Relaxed structures: R-3m RbSmO2(10-14) on F-43m GaN(110)

3 cells of RbSmO2(10-14) on 6 of GaN(110), with [20-2-1] along [1-1-1]; the film is strained by +2.8% and +1.1% in the plane and −0.9% along its normal. The learned potential PET-MAD placed the film on the substrate, for up to three pairs of terminations. DFT then relaxed up to 6 Å on each side of the interface, with the rest of the substrate held and the rest of the film rigid, and the same atoms of each slab alone.

The interface (72 Ga, 72 N, 42 O, 21 Rb and 21 Sm atoms), relaxed in r2SCAN+rVV10:
228
Lattice="6.359 4.4965 0 -6.359 8.993 0 0 0 50.4" pbc="T T F"
N 0.003 3.362 7.425
N 3.182 3.362 7.425
N -3.177 7.858 7.425
N 0.003 7.858 7.425
N 3.182 7.858 7.425
N 0.003 12.355 7.425
Ga -1.588 2.466 7.653
Ga 1.592 2.466 7.653
Ga -4.767 6.962 7.653
Ga -1.588 6.962 7.653
Ga 1.592 6.962 7.653
Ga -1.588 11.459 7.653
Ga 0.002 0.015 8.982
Ga -3.177 4.512 8.982
Ga 0.002 4.512 8.982
Ga 3.182 4.512 8.982
N -1.588 5.612 9.022
N 1.591 5.612 9.022
N 4.771 5.612 9.022
Ga -3.177 9.008 8.982
Ga 0.002 9.008 8.982
N -4.768 10.109 9.022
N -1.588 10.109 9.022
N 1.591 10.109 9.022
Ga -1.589 2.258 10.634
Ga 1.591 2.258 10.634
N 0.001 3.382 10.607
N 3.18 3.382 10.607
Ga -4.768 6.754 10.634
Ga -1.589 6.754 10.634
Ga 1.591 6.754 10.634
N -3.179 7.878 10.607
N 0.001 7.878 10.607
N 3.18 7.878 10.607
Ga -1.589 11.251 10.634
N 0.001 12.375 10.607
Ga 0 0 12.2
N 1.59 1.124 12.2
Ga -3.179 4.497 12.2
Ga 0 4.497 12.2
Ga 3.18 4.497 12.2
N -1.59 5.621 12.2
N 1.59 5.621 12.2
N 4.769 5.621 12.2
Ga -3.179 8.993 12.2
Ga 0 8.993 12.2
N -1.59 10.117 12.2
N 1.59 10.117 12.2
Ga -1.59 2.248 13.79
Ga 1.59 2.248 13.79
N 0 3.372 13.79
N 3.179 3.372 13.79
Ga -4.769 6.745 13.79
Ga -1.59 6.745 13.79
Ga 1.59 6.745 13.79
N -3.179 7.869 13.79
N 0 7.869 13.79
N 3.179 7.869 13.79
Ga -1.59 11.241 13.79
N 0 12.365 13.79
Ga 0 0 15.38
N 1.59 1.124 15.38
Ga -3.18 4.496 15.38
Ga 0 4.497 15.38
Ga 3.18 4.497 15.38
N -1.59 5.621 15.38
N 1.59 5.621 15.38
N 4.769 5.621 15.38
Ga -3.179 8.993 15.38
Ga 0 8.993 15.38
N -1.59 10.117 15.38
N 1.59 10.117 15.38
Ga -1.59 2.248 16.97
Ga 1.59 2.248 16.97
N 0 3.372 16.97
N 3.179 3.372 16.97
Ga -4.769 6.745 16.97
Ga -1.59 6.745 16.97
Ga 1.59 6.745 16.97
N -3.179 7.869 16.97
N 0 7.869 16.97
N 3.179 7.869 16.97
Ga -1.59 11.241 16.97
N 0 12.365 16.97
Ga 0 0 18.559
N 1.59 1.124 18.559
Ga -3.179 4.497 18.559
Ga 0 4.497 18.559
Ga 3.18 4.497 18.559
N -1.59 5.621 18.559
N 1.59 5.621 18.559
N 4.769 5.621 18.559
Ga -3.179 8.993 18.559
Ga 0 8.993 18.559
N -1.59 10.117 18.559
N 1.59 10.117 18.559
Ga -1.584 2.257 20.148
N 3.18 3.365 20.13
Ga -4.759 6.744 20.149
Ga 1.587 6.744 20.139
N -0.001 7.862 20.137
N 3.181 7.867 20.142
Ga -1.596 11.231 20.138
N -0.003 12.348 20.118
Ga 1.588 2.248 20.151
N 0 3.382 20.162
Ga -1.596 6.739 20.173
N -3.179 7.874 20.175
Ga 0.004 0.016 21.652
Ga -3.166 4.5 21.713
Ga 3.168 4.513 21.677
N 1.579 5.627 21.712
N 4.768 5.629 21.738
Ga -0.003 8.994 21.694
N -4.761 10.112 21.728
N -1.591 10.106 21.71
N 1.601 10.114 21.741
Ga -0.014 4.509 21.772
N -1.598 5.647 21.784
Ga -3.17 8.977 21.805
N 0.012 12.304 23.198
Ga 1.561 2.256 23.338
N 3.168 3.357 23.276
Ga 1.553 6.739 23.33
Ga -4.707 6.798 23.335
N 3.163 7.828 23.312
N -0.015 7.865 23.33
Ga -1.614 11.245 23.295
Ga -1.558 2.276 23.371
N 0.002 3.378 23.353
Ga -1.599 6.731 23.486
N -3.155 7.924 23.483
Ga 0.027 0.099 24.539
Ga 3.179 4.765 24.559
Ga -0.006 9.305 24.567
Ga -3.212 4.679 24.662
N 1.476 1.173 24.913
N 4.825 5.532 24.929
N 1.594 5.613 24.855
N -1.563 10.229 24.903
N 1.595 10.177 24.947
Ga 0.077 4.467 25.021
N -1.579 5.469 24.979
Ga -3.207 9.285 25.115
O 0.254 3.67 26.734
O -3.334 9.152 26.978
Rb 3.736 3.09 27.143
Sm 0.028 1.339 27.323
Rb 1.522 6.544 27.451
Sm -3.978 7.052 27.479
Rb -0.644 9.197 27.587
Sm -1.8 4.434 27.673
O 0.089 12.508 27.656
O 4.344 6.473 27.849
O -1.76 6.629 27.818
O 2.306 9.203 27.806
O 0.245 1.274 29.664
O -4.142 7.169 29.784
O -1.871 4.203 29.944
Rb -3.16 9.965 29.943
Rb 1.177 4.089 30.009
Sm -0.019 12.324 30.01
Sm 4.256 6.315 30.093
Sm 2.116 9.286 30.122
Rb -1.07 7.053 30.245
O 4.051 3.918 30.292
O 1.946 6.923 30.34
O -0.193 9.939 30.307
O 4.109 6.282 32.441
O 1.99 9.28 32.441
O -0.13 12.277 32.441
Rb 0.789 1.586 32.67
Sm 3.972 3.83 32.669
Rb -1.33 4.583 32.67
Sm 1.852 6.828 32.669
Rb -3.45 7.581 32.67
Sm -0.267 9.826 32.669
O 1.712 4.376 32.895
O -0.407 7.374 32.895
O -2.527 10.371 32.895
O 3.801 3.816 35.029
O 1.681 6.813 35.029
O -0.438 9.811 35.029
Sm 1.544 4.362 35.257
Rb 4.721 6.614 35.258
Sm -0.575 7.359 35.257
Rb 2.601 9.611 35.258
Sm -2.695 10.357 35.257
Rb 0.481 12.609 35.258
O 1.404 1.91 35.483
O -0.715 4.908 35.483
O -2.835 7.905 35.483
O 1.373 4.347 37.618
O -0.746 7.345 37.618
O -2.866 10.343 37.618
Sm 1.236 1.896 37.846
Rb 4.412 4.147 37.847
Sm -0.884 4.893 37.846
Rb 2.293 7.145 37.847
Sm -3.003 7.891 37.846
Rb 0.173 10.143 37.847
O -1.024 2.441 38.072
O -3.143 5.439 38.072
O -5.263 8.437 38.072
O 1.162 1.801 40.11
O -0.958 4.799 40.11
O -3.077 7.797 40.11
Sm -1.085 2.458 40.372
Rb 1.99 4.649 40.358
Sm -3.204 5.455 40.372
Rb -0.13 7.646 40.358
Sm -5.324 8.453 40.372
Rb -2.25 10.644 40.358
O 5.099 4.58 40.565
O 2.979 7.577 40.565
O 0.86 10.575 40.565
O -1.213 2.361 42.61
O -3.332 5.359 42.61
O -5.452 8.357 42.61
Sm 4.909 4.445 42.705
Sm 2.79 7.443 42.705
Sm 0.67 10.441 42.705
O 2.761 5.173 42.933
O 0.642 8.17 42.933
O -1.478 11.168 42.933
Rb 1.716 2.202 43.164
Rb -0.404 5.199 43.164
Rb -2.523 8.197 43.164

The strained slab of R-3m RbSmO2(10-14) alone (42 O, 21 Rb and 21 Sm atoms), relaxed in r2SCAN+rVV10:
84
Lattice="6.359 4.4965 0 -6.359 8.993 0 0 0 30.24" pbc="T T F"
Rb 3.593 3.67 7.137
Rb 1.473 6.668 7.137
Rb -0.647 9.665 7.137
O 0.524 3.75 7.326
O -1.596 6.748 7.326
O -3.716 9.745 7.326
Sm 0.441 1.436 7.518
Sm -1.678 4.434 7.518
Sm -3.798 7.431 7.518
O 4.421 6.51 7.616
O 2.301 9.507 7.616
O 0.182 12.505 7.616
O 0.257 1.31 9.725
O -1.863 4.308 9.725
O -3.983 7.306 9.725
Sm 4.262 6.39 9.923
Sm 2.142 9.387 9.923
Sm 0.023 12.385 9.923
Rb 1.164 4.19 9.969
Rb -0.956 7.188 9.969
Rb -3.075 10.185 9.969
O 4.105 4.031 10.159
O 1.986 7.028 10.159
O -0.134 10.026 10.159
O 4.163 6.386 12.301
O 2.044 9.384 12.301
O -0.076 12.381 12.301
Rb 0.843 1.69 12.53
Sm 4.026 3.934 12.529
Rb -1.276 4.687 12.53
Sm 1.906 6.932 12.529
Rb -3.396 7.685 12.53
Sm -0.213 9.93 12.529
O 1.766 4.48 12.755
O -0.353 7.478 12.755
O -2.473 10.475 12.755
O 3.855 3.92 14.889
O 1.735 6.917 14.889
O -0.384 9.915 14.889
Sm 1.598 4.466 15.117
Rb 4.774 6.718 15.118
Sm -0.522 7.463 15.117
Rb 2.655 9.715 15.118
Sm -2.641 10.461 15.117
Rb 0.535 12.713 15.118
O 1.458 2.014 15.343
O -0.662 5.012 15.343
O -2.781 8.009 15.343
O 1.427 4.451 17.478
O -0.693 7.449 17.478
O -2.812 10.447 17.478
Sm 1.29 1.999 17.706
Rb 4.466 4.251 17.707
Sm -0.83 4.997 17.706
Rb 2.346 7.249 17.707
Sm -2.95 7.995 17.706
Rb 0.227 10.247 17.707
O -0.97 2.545 17.932
O -3.089 5.543 17.932
O -5.209 8.541 17.932
O 1.216 1.905 19.97
O -0.904 4.903 19.97
O -3.023 7.901 19.97
Sm -1.031 2.562 20.232
Rb 2.043 4.753 20.218
Sm -3.151 5.559 20.232
Rb -0.076 7.75 20.218
Sm -5.27 8.557 20.232
Rb -2.196 10.748 20.218
O 5.153 4.684 20.425
O 3.033 7.681 20.425
O 0.914 10.679 20.425
O -1.159 2.465 22.47
O -3.279 5.463 22.47
O -5.398 8.46 22.47
Sm 4.963 4.549 22.564
Sm 2.844 7.547 22.564
Sm 0.724 10.545 22.564
O 2.815 5.277 22.793
O 0.695 8.274 22.793
O -1.424 11.272 22.793
Rb 1.77 2.306 23.024
Rb -0.35 5.303 23.024
Rb -2.47 8.301 23.024
